Relaxed point defects in CoAs3 (Im-3)

Each is one defect in a periodic cell, named by the atoms that it adds and removes. Nearby atoms may have rearranged, and its site needn't be the most stable one. Unless it was free, the lattice is the bulk crystal's, which may come from another functional.

One interstitial Cd atom (As96CdCo32), relaxed in r2SCAN:
129
Lattice="8.2001 8.2001 -8.2001 8.2001 8.2001 8.2001 8.2001 -8.2001 -8.2001" pbc="T T T"
Co 14.352 2.043 -14.344
As 16.4 1.237 -13.592
As 13.539 -1.3 -12.299
As 13.539 1.298 -12.295
As 15.1 4.103 -11.06
As 17.699 4.103 -11.06
As 16.4 1.243 -10.998
Co 10.259 -2.056 -10.261
Co 10.26 2.062 -10.261
Co 14.355 2.054 -10.247
Co 18.445 2.054 -10.248
Co 14.347 6.151 -10.244
Co 18.453 6.151 -10.244
As 12.304 -2.86 -9.503
As 12.305 2.862 -9.501
As 12.297 5.343 -9.5
As 20.504 5.343 -9.5
As 11.027 0.003 -9.447
As 13.63 0 -9.432
As 9.431 -5.429 -8.199
As 9.444 -2.829 -8.2
Cd 8.202 -0.004 -8.199
As 9.444 2.828 -8.2
As 15.165 2.806 -8.2
As 17.635 2.807 -8.2
As 9.432 5.429 -8.2
As 15.163 5.398 -8.201
As 17.637 5.398 -8.2
As 11.028 -0.002 -6.952
As 13.63 -0.001 -6.968
As 11.001 8.198 -6.958
As 13.594 8.199 -6.963
As 19.206 8.199 -6.963
As 21.799 8.198 -6.958
As 12.305 -2.862 -6.898
As 12.304 2.86 -6.897
As 12.296 5.341 -6.901
As 20.504 5.341 -6.901
Co 14.355 2.053 -6.151
Co 18.445 2.053 -6.151
Co 14.347 6.149 -6.158
Co 18.454 6.149 -6.158
Co 6.141 -2.062 -6.139
Co 10.26 -2.062 -6.139
Co 6.141 2.057 -6.138
Co 10.259 2.057 -6.139
Co 6.153 6.153 -6.146
Co 10.248 6.153 -6.146
Co 10.248 10.243 -6.144
As 8.2 -1.252 -5.367
As 8.2 1.248 -5.364
As 16.4 1.242 -5.398
As 8.2 6.959 -5.395
As 16.4 6.964 -5.433
As 16.4 9.433 -5.428
As 6.9 -4.106 -5.335
As 9.501 -4.106 -5.335
As 6.9 4.103 -5.335
As 9.501 4.103 -5.335
As 15.101 4.103 -5.34
As 17.7 4.103 -5.34
As 5.334 -1.299 -4.095
As 11.067 -1.299 -4.095
As 13.539 -1.299 -4.104
As 5.333 1.3 -4.09
As 11.067 1.3 -4.091
As 13.539 1.299 -4.1
As 11.061 6.9 -4.099
As 13.533 6.9 -4.109
As 19.267 6.9 -4.109
As 11.061 9.498 -4.095
As 13.534 9.499 -4.104
As 19.267 9.499 -4.105
As 6.9 4.097 -2.86
As 9.499 4.098 -2.86
As 15.099 4.096 -2.864
As 17.701 4.097 -2.864
As 15.099 12.306 -2.864
As 17.7 12.307 -2.865
As 8.2 -1.233 -2.771
As 8.2 1.236 -2.767
As 16.4 1.24 -2.805
As 8.2 6.958 -2.801
As 16.4 6.952 -2.835
As 16.4 9.452 -2.831
Co 14.352 -2.043 -2.055
Co 14.352 2.046 -2.053
Co 14.341 6.143 -2.062
Co 14.34 10.261 -2.06
Co 6.147 2.051 -2.041
Co 10.253 2.051 -2.042
Co 6.155 6.147 -2.049
Co 10.245 6.148 -2.048
As 4.096 2.859 -1.299
As 12.304 2.859 -1.299
As 12.296 5.34 -1.302
As 12.295 11.062 -1.301
As 2.801 0.002 -1.241
As 5.394 0.001 -1.236
As 11.007 0.001 -1.236
As 13.599 0.001 -1.241
As 10.971 8.201 -1.232
As 13.573 8.202 -1.247
As 6.963 2.802 0.001
As 9.437 2.802 0.001
As 15.169 2.77 0.001
As 6.965 5.393 0
As 9.436 5.394 0
As 15.156 5.371 -0.001
As 15.156 11.028 0.001
As 15.169 13.628 0
As 10.971 8.2 1.232
As 13.573 8.198 1.247
As 4.096 2.857 1.301
As 12.304 2.857 1.301
As 12.296 5.338 1.302
As 12.296 11.06 1.303
Co 6.147 2.049 2.045
Co 10.253 2.049 2.045
Co 6.156 6.146 2.048
Co 10.245 6.146 2.048
As 8.2 6.957 2.799
As 6.901 4.097 2.86
As 9.5 4.097 2.86
As 11.061 6.902 4.096
As 11.061 9.5 4.1
As 8.2 6.963 5.393
Co 10.248 6.157 6.145
Co 10.248 10.247 6.146
